Relaxed structures: F-43m InSb(110) on I4mm BaSrTi2O6(100) [perovskite (110)]

3 cells of InSb(110) on 2 of BaSrTi2O6(100), with [1-1-2] along [001]; the film is strained by −0.8% and −1.3% in the plane and +0.9% along its normal. The learned potential PET-MAD placed the film on the substrate, for up to three pairs of terminations. DFT then relaxed up to 6 Å on each side of the interface, with the rest of the substrate held and the rest of the film rigid, and the same atoms of each slab alone.

The strained slab of F-43m InSb(110) alone (30 In and 30 Sb atoms), relaxed in r2SCAN+rVV10:
60
Lattice="0 7.928 0 -11.1542 0 0 0 0 34.56" pbc="T T F"
Sb -5.653 0.056 6.52
Sb -9.371 2.699 6.52
Sb -1.935 5.341 6.52
In -6.708 2.511 7.353
In -10.426 5.154 7.353
In -2.99 7.797 7.353
In -10.114 1.637 9.05
In -2.678 4.28 9.05
In -6.396 6.923 9.05
Sb -1.776 1.605 9.172
Sb -5.495 4.248 9.172
Sb -9.213 6.891 9.172
Sb -5.53 0.24 11.456
In -2.724 0.256 11.455
Sb -9.249 2.882 11.456
In -6.442 2.899 11.455
In -10.16 5.542 11.455
Sb -1.812 5.525 11.456
In -10.16 1.578 13.785
Sb -1.812 1.561 13.785
Sb -5.53 4.203 13.785
In -2.724 4.22 13.785
Sb -9.249 6.846 13.785
In -6.442 6.863 13.785
Sb -5.53 0.24 16.115
In -2.724 0.256 16.114
Sb -9.249 2.882 16.115
In -6.442 2.899 16.114
In -10.16 5.542 16.114
Sb -1.812 5.525 16.115
In -10.16 1.578 18.444
Sb -1.812 1.561 18.444
Sb -5.53 4.203 18.444
In -2.724 4.22 18.444
Sb -9.249 6.846 18.444
In -6.442 6.863 18.444
Sb -5.53 0.24 20.774
In -2.724 0.256 20.773
Sb -9.249 2.882 20.774
In -6.442 2.899 20.773
In -10.16 5.542 20.773
Sb -1.812 5.525 20.774
In -10.16 1.578 23.103
Sb -1.812 1.561 23.104
Sb -5.53 4.203 23.104
In -2.724 4.22 23.103
Sb -9.249 6.846 23.104
In -6.442 6.863 23.103
Sb -5.509 0.28 25.395
Sb -9.227 2.923 25.395
Sb -1.791 5.566 25.395
In -2.695 0.307 25.496
In -6.413 2.95 25.496
In -10.131 5.593 25.496
In -10.43 1.183 27.204
In -2.994 3.826 27.204
In -6.712 6.469 27.204
Sb -1.935 1.38 28.027
Sb -5.653 4.022 28.027
Sb -9.372 6.665 28.027
